Relaxed point defects in SnC2N4 (Pbcn)

Each is one defect in a periodic cell, named by the atoms that it adds and removes. Nearby atoms may have rearranged, and its site needn't be the most stable one. Unless it was free, the lattice is the bulk crystal's, which may come from another functional.

Sn in place of one N atom (C32N63Sn17, charge +3), loosely relaxed in r2SCAN+rVV10:
112
Lattice="9.4476 -7.197 0 -9.4476 -7.197 0 0 -7.197 -11.5762" pbc="T T T"
N -3.597 -11.335 -11.28
N -3.472 -18.616 -11.205
N 8.377 -14.932 -11.232
N -0.942 -15.322 -11.059
C 7.179 -15.198 -11.057
C -2.445 -11.789 -11.07
C -2.205 -15.485 -10.953
N -1.328 -12.177 -10.956
C -2.304 -18.886 -10.935
N 5.999 -15.362 -10.922
N -3.376 -15.633 -10.842
N -1.118 -19.042 -10.648
Sn 4.874 -16.912 -10.288
Sn 0.06 -13.429 -10.096
Sn 4.718 -9.898 -10.124
Sn 0.104 -6.383 -10.061
Sn 0.169 -17.166 -10.016
N 3.455 -15.711 -9.367
N -5.984 -15.629 -9.369
N 1.303 -11.919 -9.417
C 2.356 -15.315 -9.161
C -7.521 -12.257 -9.249
C 2.468 -11.724 -9.241
C 2.297 -8.251 -9.199
N 1.172 -14.939 -8.954
N 3.669 -11.434 -9.034
N 1.094 -7.958 -9.005
N -6.462 -11.928 -8.866
N -3.834 -10.321 -8.423
N -1.096 -13.727 -8.337
N 5.865 -10.14 -8.318
N -1.036 -6.6 -8.294
C -2.417 -16.963 -8.173
C -2.308 -13.419 -8.187
N -1.24 -16.656 -8.115
C 7.226 -13.409 -8.119
N -3.477 -13.206 -8.08
C -2.658 -9.91 -8.145
N 6.082 -13.112 -7.984
N -1.541 -9.571 -7.929
Sn -4.804 -11.849 -7.195
Sn 4.732 -11.716 -7.201
Sn -0.043 -8.223 -7.199
Sn -0.006 -15.167 -7.115
N 1.222 -16.774 -6.579
N 3.492 -13.235 -6.516
N 1.213 -9.736 -6.522
N -5.914 -13.396 -6.384
C -7.09 -9.906 -6.393
C 2.333 -13.424 -6.305
C 2.382 -9.924 -6.347
C 2.356 -6.407 -6.283
N -5.929 -10.319 -6.172
N 1.135 -13.708 -6.072
N 3.586 -10.211 -6.143
N 1.147 -6.689 -6.148
N -3.629 -11.418 -5.501
N -1.118 -14.917 -5.378
N 5.848 -11.37 -5.449
N -1.129 -7.829 -5.432
C -2.436 -11.73 -5.27
C 7.032 -11.738 -5.255
C -2.324 -8.176 -5.256
C -2.309 -15.284 -5.218
N -1.28 -11.941 -5.071
N -3.48 -8.444 -5.139
N 5.987 -8.366 -5.103
N -1.265 -4.818 -5.111
Sn -4.742 -9.926 -4.384
Sn 4.733 -9.859 -4.364
Sn 0 -6.3 -4.373
Sn 0.012 -13.379 -4.285
N -6.015 -8.438 -3.678
N 3.472 -8.384 -3.599
N 1.28 -4.827 -3.639
N 1.253 -11.887 -3.547
C -7.144 -8.123 -3.474
C 2.315 -8.142 -3.451
C 2.431 -4.574 -3.463
C 2.42 -11.676 -3.417
N -5.83 -11.419 -3.251
N 3.623 -11.368 -3.25
N 1.12 -7.808 -3.265
N 1.142 -14.909 -3.231
N -3.583 -10.22 -2.584
N 5.877 -10.181 -2.578
N -1.083 -13.715 -2.493
N -1.099 -6.582 -2.541
C -2.295 -6.263 -2.351
C -2.286 -13.426 -2.303
C -2.412 -9.854 -2.336
C 7.051 -9.808 -2.341
N -3.455 -6.028 -2.203
N -1.269 -9.594 -2.101
N 5.994 -6.033 -2.139
N -1.257 -2.331 -2.129
Sn 0.057 -15.252 -1.465
Sn -4.705 -11.716 -1.482
Sn 0.017 -8.07 -1.513
Sn -4.677 -4.507 -1.52
N 1.29 -9.59 -0.677
N 3.437 -5.956 -0.673
N -5.955 -5.924 -0.688
N 1.365 -2.314 -0.715
C 2.472 -9.804 -0.563
C 2.506 -2.618 -0.562
C -7.103 -6.187 -0.515
C 2.292 -6.243 -0.524
N -5.762 -10.206 -0.353
N 3.653 -10.127 -0.37
N 1.109 -6.629 -0.313
N -8.291 -6.537 -0.303

Sn in place of one N atom (C32N63Sn17, charge +5), loosely relaxed in r2SCAN+rVV10:
112
Lattice="9.4476 -7.197 0 -9.4476 -7.197 0 0 -7.197 -11.5762" pbc="T T T"
N 8.268 -14.918 -11.311
N -3.676 -11.447 -11.252
N -3.418 -18.586 -11.204
N -1.008 -15.414 -11.069
C 7.081 -15.267 -11.145
N 5.923 -15.521 -11.043
C -2.515 -11.876 -11.032
C -2.252 -18.739 -10.917
C -2.279 -15.524 -10.924
N -1.389 -12.235 -10.897
N -3.438 -15.628 -10.742
N -1.052 -18.843 -10.569
Sn 4.814 -17.028 -10.251
Sn 0.079 -17.085 -10.087
Sn 0.025 -13.507 -10.122
Sn 4.645 -9.894 -10.062
Sn -0.074 -6.434 -10.133
C 1.811 -18.355 -9.361
N 3.52 -15.579 -9.431
N 1.372 -12.159 -9.358
N -5.98 -15.592 -9.301
C 2.361 -15.433 -9.266
C 2.509 -11.841 -9.201
N -6.474 -11.263 -9.24
C 2.326 -8.081 -9.188
N 1.094 -15.328 -9.131
N 3.678 -11.442 -8.978
N 1.149 -7.692 -8.984
N -3.753 -10.28 -8.41
C -2.319 -17.111 -8.285
N -1.119 -16.81 -8.292
N -1.04 -13.874 -8.347
N 5.955 -10.227 -8.334
N -1.09 -6.571 -8.32
C -2.574 -9.851 -8.163
C -2.212 -13.455 -8.129
C 7.159 -13.428 -8.131
N 6.007 -13.181 -7.981
N -3.348 -13.14 -7.967
N -1.459 -9.495 -7.976
Sn -0.002 -8.128 -7.191
Sn 0.028 -15.303 -7.111
Sn 4.718 -11.778 -7.129
Sn -4.652 -11.741 -7.11
N -6.009 -13.209 -6.773
N 1.244 -16.892 -6.553
N 1.285 -9.643 -6.627
N 3.507 -13.296 -6.448
C -7.04 -9.916 -6.357
C 2.433 -9.879 -6.395
C 2.308 -6.241 -6.447
C 2.345 -13.515 -6.307
N 1.143 -13.818 -6.122
N -5.85 -10.231 -6.142
N 3.615 -10.215 -6.141
N 1.157 -6.602 -6.136
N -1.117 -15 -5.415
N -3.586 -11.383 -5.382
N 5.868 -11.387 -5.428
N -1.085 -7.81 -5.422
C -2.314 -15.338 -5.23
C 7.052 -11.75 -5.226
C -2.384 -11.718 -5.225
C -2.28 -8.153 -5.236
N -1.227 -11.968 -5.12
N -3.436 -8.407 -5.097
N 5.978 -8.384 -5.083
N -1.244 -4.817 -5.069
Sn 0.009 -13.436 -4.33
Sn -4.714 -9.851 -4.32
Sn 4.744 -9.884 -4.335
Sn 0.029 -6.29 -4.341
N 1.265 -11.95 -3.601
N -5.978 -8.37 -3.612
N 3.501 -8.394 -3.58
N 1.286 -4.832 -3.562
C 2.425 -11.726 -3.448
C 2.344 -8.167 -3.427
C -7.125 -8.101 -3.44
C 2.434 -4.544 -3.429
N 3.622 -11.402 -3.257
N 1.14 -14.931 -3.235
N -5.829 -11.368 -3.242
N 1.142 -7.847 -3.242
N -1.127 -13.765 -2.56
N 5.874 -10.251 -2.542
N -3.574 -10.193 -2.524
N -1.113 -6.65 -2.534
C -2.311 -13.438 -2.321
C -2.381 -9.9 -2.302
C 7.052 -9.882 -2.308
C -2.315 -6.35 -2.343
N -3.478 -6.138 -2.187
N -1.215 -9.712 -2.085
N 5.984 -6.02 -2.09
N -1.253 -2.403 -2.11
Sn 0.013 -15.274 -1.507
Sn -4.726 -11.707 -1.486
Sn 0.007 -8.133 -1.527
Sn -4.689 -4.6 -1.543
N -6.026 -5.936 -0.662
N 3.385 -5.921 -0.675
N 1.383 -2.238 -0.67
C 2.256 -6.258 -0.529
C -7.182 -6.147 -0.479
C 2.51 -2.587 -0.523
N 3.579 -10.155 -0.394
C 2.392 -9.889 -0.415
N 1.186 -9.65 -0.375
N 1.059 -13.655 -0.294
N 1.084 -6.693 -0.317
N 3.681 -3.018 -0.308

Sn in place of one N atom (C32N63Sn17, charge +2, atomic moments summing to 0.7 μB), loosely relaxed in r2SCAN+rVV10:
112
Lattice="9.4476 -7.197 0 -9.4476 -7.197 0 0 -7.197 -11.5762" pbc="T T T"
N -3.651 -11.368 -11.257
N -3.416 -18.628 -11.22
N 8.401 -14.927 -11.18
N -1.033 -15.101 -11.143
C -2.263 -15.366 -11.01
C 7.224 -15.297 -10.968
C -2.47 -11.739 -11.049
C -2.243 -18.875 -10.948
N -3.421 -15.609 -10.89
N -1.322 -12.026 -10.905
N 6.076 -15.572 -10.803
N -1.056 -19.029 -10.654
Sn 4.742 -17.004 -10.177
Sn 0.264 -17.268 -10.052
Sn -4.687 -17.097 -10.131
Sn 0.02 -13.396 -10.121
Sn 0.172 -6.384 -10.003
C -7.469 -11.857 -9.457
N -5.957 -15.647 -9.369
N 3.5 -15.528 -9.37
N 1.307 -11.905 -9.443
C 2.474 -11.722 -9.263
C 2.369 -15.21 -9.164
C 2.33 -8.275 -9.162
N -6.353 -11.609 -9.06
N 3.678 -11.443 -9.053
N 1.175 -14.871 -8.961
N 1.131 -7.983 -8.948
N -3.8 -10.335 -8.356
N -1.104 -13.704 -8.337
N 5.866 -10.154 -8.32
N -1.06 -6.661 -8.273
C -2.326 -13.436 -8.201
C -2.421 -16.961 -8.122
C 7.212 -13.452 -8.102
N -3.503 -13.257 -8.109
C -2.62 -9.953 -8.108
N -1.256 -16.66 -8.014
N 6.07 -13.132 -7.979
N -1.486 -9.644 -7.92
Sn -4.841 -11.878 -7.26
Sn 4.745 -11.708 -7.218
Sn -0.06 -8.263 -7.187
Sn -0.006 -15.15 -7.148
N 1.228 -16.746 -6.597
N -5.977 -13.421 -6.499
N 3.485 -13.206 -6.501
N 1.206 -9.756 -6.471
C -7.096 -9.906 -6.402
C 2.327 -13.404 -6.295
C 2.381 -9.931 -6.327
C 2.3 -6.422 -6.337
N -5.95 -10.354 -6.177
N 1.131 -13.7 -6.064
N 3.592 -10.198 -6.149
N 1.103 -6.716 -6.141
N -3.669 -11.504 -5.512
N 5.854 -11.363 -5.45
N -1.107 -14.925 -5.374
N -1.149 -7.868 -5.408
C -2.473 -11.793 -5.267
C 7.034 -11.74 -5.257
C -2.299 -15.281 -5.219
C -2.342 -8.222 -5.242
N -3.497 -8.501 -5.138
N 5.992 -8.353 -5.109
N -1.266 -4.834 -5.118
N -1.315 -11.974 -5.043
Sn -4.757 -9.99 -4.397
Sn 4.74 -9.847 -4.372
Sn -0.016 -6.321 -4.378
Sn 0.007 -13.395 -4.267
N -6.036 -8.505 -3.687
N 1.258 -11.893 -3.552
N 3.463 -8.372 -3.628
N 1.272 -4.856 -3.645
C -7.155 -8.161 -3.469
C 2.305 -8.15 -3.451
C 2.425 -4.618 -3.457
C 2.423 -11.67 -3.425
N 3.624 -11.351 -3.26
N 1.109 -7.829 -3.251
N 1.144 -14.922 -3.21
N -5.835 -11.477 -3.243
N -3.581 -10.264 -2.601
N 5.869 -10.153 -2.578
N -1.105 -6.572 -2.555
N -1.073 -13.71 -2.463
C -2.297 -6.238 -2.373
C -2.282 -13.447 -2.286
C -2.421 -9.868 -2.341
C 7.044 -9.786 -2.33
N -3.453 -5.985 -2.237
N -1.289 -9.576 -2.094
N 5.992 -6.079 -2.136
N -1.263 -2.318 -2.111
Sn 4.772 -11.673 -1.516
Sn -0.007 -8.047 -1.484
Sn 4.768 -4.552 -1.472
Sn -9.389 -8.057 -1.416
N -5.938 -5.922 -0.721
N 1.39 -2.34 -0.719
C 2.424 -9.806 -0.568
N 1.222 -9.608 -0.622
N 3.472 -5.98 -0.646
C 2.529 -2.648 -0.562
C -7.079 -6.203 -0.529
C 2.316 -6.241 -0.516
N -5.738 -10.237 -0.353
N 3.617 -10.074 -0.421
N -8.254 -6.568 -0.289
N 1.123 -6.595 -0.326

Sn in place of one N atom (C32N63Sn17, charge +4, atomic moments summing to 0.8 μB), loosely relaxed in r2SCAN+rVV10:
112
Lattice="9.4476 -7.197 0 -9.4476 -7.197 0 0 -7.197 -11.5762" pbc="T T T"
N -3.629 -11.396 -11.276
N -3.509 -18.61 -11.2
N 8.35 -14.811 -11.227
N -0.989 -15.388 -11.068
C -2.262 -15.509 -10.958
C 7.175 -15.176 -11.048
C -2.478 -11.845 -11.048
C -2.332 -18.796 -10.938
N 6.017 -15.448 -10.94
N -1.36 -12.226 -10.907
N -3.428 -15.628 -10.827
N -1.139 -18.895 -10.628
Sn 4.873 -16.97 -10.283
Sn 0.064 -17.121 -10.066
Sn -9.361 -13.473 -10.076
Sn 0.037 -13.502 -10.104
Sn 4.649 -9.895 -10.098
N 3.513 -15.638 -9.404
N 1.339 -12.111 -9.355
C -7.763 -11.776 -9.43
N -5.961 -15.591 -9.311
C 2.363 -15.432 -9.22
C 2.485 -11.817 -9.204
N -6.635 -11.503 -9.203
C 2.333 -8.124 -9.181
N 1.116 -15.236 -9.065
N 3.659 -11.436 -8.995
N 1.148 -7.766 -8.991
N -3.783 -10.307 -8.425
N -1.047 -13.846 -8.335
N 5.902 -10.173 -8.332
N -1.043 -6.539 -8.305
C -2.372 -17.049 -8.227
N -1.174 -16.772 -8.198
C -2.606 -9.875 -8.166
C -2.229 -13.453 -8.135
C 7.208 -13.392 -8.13
N -3.373 -13.162 -7.984
N 6.051 -13.14 -7.999
N -1.495 -9.51 -7.974
Sn 4.727 -11.751 -7.166
Sn -0.019 -8.147 -7.214
Sn 0.022 -15.281 -7.098
Sn -4.682 -11.764 -7.132
N -5.984 -13.259 -6.698
N 1.262 -9.658 -6.603
N 1.235 -16.875 -6.532
N 3.507 -13.274 -6.482
C -7.053 -9.925 -6.358
C 2.414 -9.888 -6.386
C 2.319 -6.277 -6.412
C 2.35 -13.498 -6.31
N -5.864 -10.257 -6.151
N 1.154 -13.809 -6.099
N 3.601 -10.218 -6.144
N 1.156 -6.623 -6.135
N -1.113 -14.987 -5.393
N -3.595 -11.392 -5.411
N 5.866 -11.376 -5.442
N -1.095 -7.823 -5.436
C -2.313 -15.323 -5.227
C -2.396 -11.727 -5.235
C 7.045 -11.749 -5.23
C -2.29 -8.165 -5.247
N -1.239 -11.975 -5.112
N -3.445 -8.42 -5.107
N 5.977 -8.37 -5.102
N -1.255 -4.829 -5.065
Sn 4.739 -9.87 -4.354
Sn 0.016 -13.432 -4.309
Sn -4.72 -9.868 -4.329
Sn 0.021 -6.313 -4.342
N 1.272 -11.937 -3.592
N -5.999 -8.394 -3.634
N 3.502 -8.383 -3.598
N 1.287 -4.843 -3.587
C 2.434 -11.711 -3.444
C 2.342 -8.168 -3.44
C -7.141 -8.117 -3.44
C 2.435 -4.561 -3.443
N 3.629 -11.384 -3.257
N 1.14 -7.858 -3.253
N 1.131 -14.937 -3.216
N -5.828 -11.389 -3.25
N 5.874 -10.211 -2.564
N -1.107 -13.722 -2.53
N -3.588 -10.192 -2.53
N -1.098 -6.642 -2.532
C -2.295 -6.32 -2.354
C -2.301 -13.414 -2.317
C -2.398 -9.887 -2.307
C 7.037 -9.816 -2.298
N -3.455 -6.08 -2.222
N -1.235 -9.687 -2.09
N 5.987 -6.011 -2.119
N -1.284 -2.317 -2.059
Sn -4.665 -4.559 -1.551
Sn -4.729 -11.71 -1.481
Sn 0.019 -8.134 -1.533
Sn 0.026 -15.222 -1.447
N -5.948 -5.952 -0.688
N 3.4 -5.952 -0.678
N 1.336 -2.268 -0.658
C 2.428 -9.867 -0.458
N 1.224 -9.651 -0.465
C 2.266 -6.273 -0.523
C -7.109 -6.165 -0.523
C 2.469 -2.603 -0.527
N 3.62 -10.137 -0.384
N 1.137 -13.662 -0.322
N 1.092 -6.693 -0.306
N 3.645 -3.022 -0.329

Sn in place of one N atom (C32N63Sn17, charge -2, atomic moments summing to 0.7 μB), loosely relaxed in r2SCAN+rVV10:
112
Lattice="9.4476 -7.197 0 -9.4476 -7.197 0 0 -7.197 -11.5762" pbc="T T T"
C -2.154 -11.803 -11.386
N 8.266 -14.909 -11.34
N -1.098 -15.107 -11.239
N 5.741 -11.356 -11.193
C -2.303 -15.373 -11.072
C 7.132 -15.385 -11.08
N -1.009 -12.017 -11.059
C -2.5 -18.825 -10.994
N -3.483 -15.532 -10.927
N -1.334 -19.002 -10.809
N 6.028 -15.749 -10.835
Sn 0.019 -13.552 -10.167
Sn -4.78 -16.993 -10.149
Sn 9.333 -13.427 -10.121
Sn -4.724 -9.995 -10.002
Sn -4.979 -12.959 -9.77
N -5.971 -15.389 -9.522
N 3.494 -15.536 -9.442
C -7.044 -12.142 -9.385
N 1.331 -12.111 -9.426
N 1.259 -19.051 -9.308
C 2.331 -15.348 -9.26
C 2.438 -11.727 -9.249
C 2.293 -8.133 -9.218
N 1.124 -15.067 -9.063
N 3.575 -11.257 -9.018
N 1.112 -7.91 -8.979
N 5.822 -10.097 -8.383
N -1.007 -13.773 -8.336
N -1.235 -6.704 -8.289
C -2.439 -16.963 -8.16
C 7.044 -13.508 -8.126
N 5.896 -13.164 -8.058
N -3.564 -9.925 -8.055
N -1.29 -16.727 -7.958
C -2.342 -9.808 -8.01
N -1.118 -9.767 -7.99
C -2.142 -13.499 -7.863
N -3.188 -13.378 -7.313
Sn 4.746 -11.634 -7.295
Sn 0.049 -15.286 -7.24
Sn -0.069 -8.195 -7.22
Sn -4.802 -11.814 -7.084
N 3.457 -13.075 -6.499
N 1.151 -16.804 -6.387
N 1.274 -9.599 -6.374
C 2.311 -13.363 -6.343
C 2.444 -9.811 -6.317
N 3.661 -10.092 -6.212
C -7.134 -9.83 -6.183
N 1.137 -13.74 -6.143
N 1.02 -6.648 -6.136
C 2.26 -6.391 -6.106
N -6.025 -13.347 -6.002
N -5.959 -10.164 -5.974
N -1.103 -14.918 -5.458
N 5.888 -11.32 -5.547
N -1.192 -7.875 -5.417
C -2.287 -15.258 -5.25
C 7.032 -11.739 -5.271
N -3.681 -11.358 -5.29
C -2.479 -11.663 -5.152
C -2.39 -8.156 -5.201
N -1.306 -11.892 -5.067
N 6.008 -8.314 -5.077
N -3.553 -8.34 -5.001
N -1.295 -4.857 -5.017
Sn -0.021 -13.385 -4.388
Sn 4.762 -9.835 -4.431
Sn -4.797 -9.837 -4.269
Sn -0.048 -6.379 -4.326
N 1.281 -11.926 -3.663
C 2.454 -11.723 -3.552
N 3.457 -8.44 -3.593
N 1.235 -4.905 -3.555
N -6.008 -8.322 -3.472
C 2.296 -8.209 -3.45
N 3.662 -11.44 -3.407
C -7.169 -8.052 -3.409
C 2.368 -4.576 -3.386
N 1.084 -14.906 -3.281
N 1.1 -7.895 -3.257
N -5.921 -11.353 -3.165
N 5.92 -10.22 -2.718
N -1.128 -13.678 -2.587
N -3.68 -10.134 -2.471
C 7.079 -9.816 -2.49
N -1.14 -6.721 -2.529
C -2.314 -13.353 -2.359
C -2.346 -6.381 -2.435
N -3.508 -6.101 -2.41
C -2.468 -9.869 -2.308
N 8.215 -9.502 -2.311
N -1.295 -9.688 -2.178
N 5.98 -5.924 -2.161
Sn 4.794 -11.69 -1.613
Sn -0.027 -15.204 -1.489
Sn 0.033 -8.249 -1.438
Sn 4.662 -4.479 -1.412
N 1.3 -9.722 -0.752
N 1.211 -2.323 -0.762
C 2.498 -9.904 -0.734
N 3.478 -6.024 -0.684
N -5.928 -5.911 -0.666
N 3.708 -10.138 -0.621
C 2.335 -6.346 -0.554
C -7.113 -6.192 -0.62
C 2.355 -2.598 -0.566
N 1.156 -13.716 -0.441
N 1.169 -6.744 -0.362
N 3.527 -2.966 -0.334
N -3.309 -4.273 -0.057
